Relaxed surfaces of YCu6Ge2 (P4/mmm)

Miller indices refer to the conventional cell with roughly a = 4.0 Å, c = 8.0 Å. A slab's termination, or an adsorbate's site, needn't be the most stable one. Unless it was free, the lattice is the bulk crystal's, which may come from another functional.

A (001) slab (24 Cu, 8 Ge and 4 Y atoms), relaxed in r2SCAN:
36
Lattice="4.0332 0 0 0 8.0665 0 0 0 31.2787" pbc="T T F"
Y 0 0 8.128
Ge 2.017 2.028 8.788
Ge 2.017 6.039 8.788
Cu 2.017 4.033 10.136
Cu 0 2.127 10.158
Cu 0 5.94 10.158
Cu 2.017 0 10.261
Cu 0 0 11.579
Cu 2.017 2.049 11.607
Cu 2.017 6.018 11.607
Cu 0 4.033 11.701
Cu 2.017 0 13.067
Cu 0 1.969 13.09
Cu 2.017 4.033 13.12
Cu 0 6.097 13.09
Ge 2.017 2 14.386
Ge 2.017 6.066 14.386
Y 0 0 15.647
Y 0 4.033 15.632
Ge 2.017 2.033 16.893
Ge 2.017 6.033 16.893
Cu 2.017 0 18.159
Cu 0 2.064 18.188
Cu 2.017 4.033 18.212
Cu 0 6.003 18.188
Cu 0 0 19.577
Cu 2.017 1.984 19.672
Cu 0 4.033 19.7
Cu 2.017 6.082 19.672
Cu 2.017 4.033 21.018
Cu 2.017 0 21.142
Cu 0 1.906 21.121
Cu 0 6.16 21.121
Ge 2.017 2.006 22.49
Ge 2.017 6.061 22.49
Y 0 4.033 23.151

A (001) slab (12 Cu, 4 Ge and 2 Y atoms), relaxed in r2SCAN with the first 7 atoms held:
18
Lattice="4.0332 0 0 0 4.0332 0 0 0 30.0422" pbc="T T F"
Cu 2.017 0 13.102
Cu 0 2.017 13.102
Ge 2.017 2.017 14.403
Y 0 0 15.639
Ge 2.017 2.017 16.876
Cu 2.017 0 18.177
Cu 0 2.017 18.177
Y 0 0 8.114
Ge 2.017 2.017 8.67
Cu 2.017 0 10.215
Cu 0 2.017 10.215
Cu 2.017 2.017 11.63
Cu 0 0 11.655
Cu 0 0 19.656
Cu 2.017 2.017 19.651
Cu 2.017 0 21.09
Cu 0 2.017 21.09
Ge 2.017 2.017 22.392

A (102) slab (48 Cu, 16 Ge and 8 Y atoms), relaxed in r2SCAN:
72
Lattice="4.0332 0 0 0 22.7066 0 0 0 26.6528" pbc="T T F"
Cu 2.017 1.189 7.897
Cu 2.017 21.509 8.182
Cu 2.017 10.269 8.35
Ge 2.017 7.872 8.424
Ge 2.017 19.157 8.466
Cu 0 2.329 8.944
Cu 0 13.629 9.028
Cu 0 22.652 8.969
Y 0 5.748 9.197
Ge 2.017 14.835 9.173
Y 0 17.067 9.152
Ge 2.017 3.506 9.274
Cu 0 20.197 9.331
Cu 0 8.778 9.447
Cu 0 11.211 9.36
Cu 2.017 12.432 9.915
Cu 2.017 1.04 10.192
Cu 2.017 21.137 10.545
Cu 2.017 9.825 10.643
Cu 2.017 7.389 10.856
Cu 2.017 18.699 10.896
Ge 2.017 5.019 11.338
Ge 2.017 16.306 11.268
Cu 0 22.313 11.451
Cu 0 10.795 11.775
Cu 0 19.815 11.802
Y 0 2.789 11.923
Cu 0 8.367 11.912
Y 0 14.081 11.872
Ge 2.017 11.868 12.341
Cu 0 17.302 12.269
Cu 0 5.919 12.377
Ge 2.017 0.422 12.463
Cu 2.017 9.504 13.047
Cu 2.017 20.781 12.97
Cu 2.017 7.034 13.317
Cu 2.017 18.32 13.336
Cu 2.017 15.85 13.606
Cu 2.017 4.573 13.682
Ge 2.017 2.225 14.19
Ge 2.017 13.486 14.311
Cu 0 19.435 14.276
Cu 0 8.052 14.383
Cu 0 16.987 14.741
Y 0 22.565 14.729
Y 0 11.273 14.78
Cu 0 5.539 14.85
Cu 0 14.559 14.877
Cu 0 3.041 15.202
Ge 2.017 20.335 15.315
Ge 2.017 9.048 15.385
Cu 2.017 6.655 15.757
Cu 2.017 17.965 15.797
Cu 2.017 15.529 16.01
Cu 2.017 4.217 16.108
Cu 2.017 1.607 16.461
Cu 2.017 12.922 16.737
Cu 0 16.576 17.206
Cu 0 5.157 17.322
Cu 0 14.143 17.293
Ge 2.017 21.848 17.379
Y 0 8.287 17.501
Ge 2.017 10.519 17.48
Y 0 19.606 17.456
Cu 0 11.725 17.625
Cu 0 0.318 17.709
Cu 0 2.702 17.684
Ge 2.017 6.197 18.187
Ge 2.017 17.482 18.229
Cu 2.017 15.085 18.303
Cu 2.017 3.845 18.471
Cu 2.017 1.458 18.756

A (112) slab (30 Cu, 10 Ge and 5 Y atoms), relaxed in r2SCAN:
45
Lattice="5.7039 0 0 0 9.8165 0 0 0 26.0213" pbc="T T F"
Ge 0 3.667 7.43
Cu 1.234 1.782 8.271
Cu 4.47 1.782 8.271
Y 2.852 4.673 8.37
Cu 0 9.464 8.52
Cu 2.852 9.59 8.512
Ge 0 5.735 8.797
Cu 1.566 7.544 8.838
Cu 4.138 7.544 8.838
Ge 2.852 2.095 9.957
Cu 1.427 0.212 10.447
Cu 4.276 0.212 10.447
Y 0 3.172 10.707
Cu 0 8.022 10.774
Cu 2.852 7.984 10.833
Cu 1.331 5.972 10.946
Cu 4.373 5.972 10.946
Ge 2.852 4.166 11.332
Ge 0 0.509 12.336
Cu 1.431 8.461 12.775
Cu 4.273 8.461 12.775
Y 2.852 1.531 13.011
Cu 0 6.439 13.011
Cu 2.852 6.439 13.011
Cu 1.431 4.418 13.246
Cu 4.273 4.418 13.246
Ge 0 2.553 13.686
Ge 2.852 8.712 14.69
Cu 1.331 6.906 15.075
Cu 4.373 6.906 15.075
Cu 0 4.856 15.247
Cu 2.852 4.895 15.188
Y 0 9.706 15.314
Cu 1.427 2.85 15.574
Cu 4.276 2.85 15.574
Ge 2.852 0.967 16.064
Cu 1.566 5.335 17.183
Cu 4.138 5.335 17.183
Ge 0 7.144 17.225
Cu 2.852 3.289 17.509
Cu 0 3.414 17.501
Y 2.852 8.205 17.651
Cu 1.234 1.28 17.751
Cu 4.47 1.28 17.751
Ge 0 9.211 18.591

A (113) slab (72 Cu, 24 Ge and 12 Y atoms), relaxed in r2SCAN:
108
Lattice="11.4077 0 0 2.8519 11.706 0 0 0 26.9786" pbc="T T F"
Y 11.407 0.075 7.946
Ge 2.805 0.769 8.439
Ge 8.611 0.818 8.44
Ge 2.861 8.833 8.395
Ge 8.559 8.736 8.483
Cu 4.289 2.65 8.711
Cu 1.34 2.668 8.668
Cu 7.06 2.652 8.714
Cu 10.133 2.678 8.657
Cu 2.81 4.64 8.658
Cu 8.597 4.591 8.672
Cu 5.669 4.682 8.746
Cu 11.446 4.743 8.695
Cu 13.019 6.796 8.844
Cu 7.334 6.706 8.899
Cu 9.81 6.724 8.89
Cu 4.069 6.772 8.853
Y 5.733 9.597 9.523
Y 11.387 9.601 9.531
Ge 8.572 10.38 10.338
Cu 4.261 0.59 10.415
Cu 7.164 0.61 10.428
Cu 1.452 0.545 10.536
Cu 9.942 0.558 10.536
Ge 2.838 10.314 10.481
Cu 8.605 2.605 10.65
Ge 5.682 6.616 10.579
Ge 11.434 6.654 10.601
Cu 2.814 2.577 10.69
Cu 5.68 2.649 10.688
Cu 11.421 2.584 10.69
Cu 1.424 4.679 10.709
Cu 4.201 4.688 10.684
Cu 7.169 4.684 10.674
Cu 10.019 4.688 10.696
Y 2.847 7.51 11.535
Y 8.563 7.515 11.565
Ge 5.725 8.369 12.324
Ge 11.381 8.366 12.375
Cu 4.266 10.285 12.418
Cu 7.189 10.287 12.355
Cu 9.97 10.303 12.358
Cu 12.795 10.291 12.41
Cu 2.891 0.6 12.532
Cu 5.723 0.637 12.483
Cu 8.527 0.632 12.562
Cu 11.38 0.598 12.56
Ge 2.829 4.556 12.627
Ge 8.58 4.583 12.599
Cu 1.405 2.624 12.728
Cu 4.279 2.654 12.706
Cu 7.131 2.681 12.666
Cu 10.003 2.658 12.701
Y 5.696 5.449 13.472
Y 11.416 5.456 13.507
Cu 7.108 8.248 14.277
Cu 9.981 8.224 14.313
Cu 4.299 8.281 14.251
Cu 12.833 8.252 14.273
Ge 2.874 6.349 14.351
Ge 8.532 6.323 14.38
Cu 2.813 10.306 14.447
Cu 5.732 10.307 14.418
Cu 8.584 10.273 14.416
Cu 11.388 10.269 14.495
Cu 1.438 0.62 14.56
Cu 4.316 0.615 14.569
Cu 7.141 0.603 14.621
Cu 9.922 0.619 14.624
Ge 5.731 2.539 14.603
Ge 11.387 2.536 14.654
Y 2.857 3.396 15.444
Y 8.549 3.39 15.414
Cu 4.28 6.227 16.27
Cu 7.092 6.217 16.282
Cu 9.942 6.222 16.305
Cu 12.91 6.218 16.295
Cu 2.889 8.328 16.288
Cu 5.691 8.321 16.289
Cu 8.506 8.3 16.329
Cu 11.431 8.256 16.291
Ge 5.677 4.252 16.377
Ge 11.43 4.289 16.4
Cu 7.17 10.348 16.443
Cu 4.252 10.36 16.443
Ge 2.866 0.592 16.498
Ge 8.539 0.525 16.64
Cu 9.947 10.296 16.551
Cu 12.85 10.316 16.564
Y 5.725 1.305 17.448
Y 11.378 1.309 17.456
Cu 1.635 4.133 18.126
Cu 4.093 4.11 18.135
Cu 7.301 4.181 18.088
Cu 9.778 4.199 18.079
Cu 11.443 6.224 18.233
Cu 5.666 6.162 18.284
Cu 2.893 6.266 18.321
Cu 8.515 6.314 18.306
Cu 4.364 8.237 18.31
Cu 6.978 8.228 18.322
Cu 10.052 8.253 18.264
Cu 12.823 8.256 18.268
Ge 8.552 2.17 18.496
Ge 2.899 10.136 18.54
Ge 8.501 10.088 18.539
Ge 2.843 2.072 18.583
Y 5.704 10.83 19.032

A (103) slab (60 Cu, 20 Ge and 10 Y atoms), relaxed in r2SCAN:
90
Lattice="8.0665 0 0 0 14.4994 0 0 0 26.4118" pbc="T T F"
Cu 0 2.065 7.918
Cu 0 4.543 8.246
Cu 4.033 4.349 8.37
Ge 2.045 5.688 8.524
Ge 6.022 5.688 8.524
Ge 2.021 10.204 8.695
Ge 6.046 10.204 8.695
Cu 1.962 0.668 8.829
Cu 6.104 0.668 8.829
Y 4.033 7.955 8.944
Cu 2.08 12.652 8.911
Cu 5.986 12.652 8.911
Cu 1.93 3.225 8.989
Cu 6.137 3.225 8.989
Y 0 7.964 8.957
Cu 4.033 1.961 9.494
Cu 0 13.71 9.523
Cu 0 11.167 9.601
Cu 4.033 11.183 9.639
Cu 4.033 13.934 9.623
Cu 0 1.565 10.192
Ge 2.013 6.729 10.841
Ge 6.053 6.729 10.841
Cu 2.032 9.117 10.93
Cu 6.035 9.117 10.93
Cu 2.003 11.52 11.047
Cu 6.063 11.52 11.047
Cu 1.957 14.117 11.025
Cu 6.109 14.117 11.025
Ge 2.129 2.058 11.123
Ge 5.938 2.058 11.123
Y 0 4.472 11.169
Y 4.033 4.493 11.167
Cu 4.033 12.668 11.898
Cu 4.033 7.512 12.05
Cu 0 10.074 11.97
Cu 4.033 10.102 11.988
Cu 0 12.645 11.965
Cu 0 7.497 12.057
Cu 2.029 5.863 13.066
Cu 6.038 5.863 13.066
Y 4.033 1.016 13.192
Y 0 1.057 13.22
Ge 2.006 3.463 13.228
Ge 6.061 3.463 13.228
Cu 2.017 8.286 13.206
Cu 6.05 8.286 13.206
Ge 2.028 13.109 13.184
Ge 6.039 13.109 13.184
Cu 2.004 10.71 13.346
Cu 6.062 10.71 13.346
Cu 4.033 3.927 14.447
Cu 0 6.471 14.423
Cu 4.033 6.499 14.442
Cu 0 9.061 14.362
Cu 4.033 9.076 14.354
Cu 0 3.904 14.514
Y 0 12.08 15.245
Y 4.033 12.101 15.242
Ge 1.905 0.015 15.289
Ge 6.162 0.015 15.289
Cu 2.076 2.455 15.387
Cu 5.991 2.455 15.387
Cu 2.03 5.052 15.364
Cu 6.036 5.052 15.364
Cu 2.002 7.455 15.481
Cu 6.065 7.455 15.481
Ge 2.02 9.843 15.571
Ge 6.046 9.843 15.571
Cu 4.033 0.508 16.219
Cu 0 2.638 16.789
Cu 0 5.39 16.773
Cu 4.033 5.405 16.811
Cu 0 0.112 16.918
Cu 4.033 2.863 16.888
Cu 2.104 13.347 17.423
Cu 5.963 13.347 17.423
Cu 1.953 3.921 17.501
Cu 6.113 3.921 17.501
Y 0 8.617 17.467
Y 4.033 8.609 17.455
Cu 2.071 1.405 17.583
Cu 5.995 1.405 17.583
Ge 2.013 6.368 17.717
Ge 6.054 6.368 17.717
Ge 1.988 10.885 17.888
Ge 6.078 10.885 17.888
Cu 0 12.224 18.042
Cu 4.033 12.029 18.166
Cu 4.033 0.008 18.494
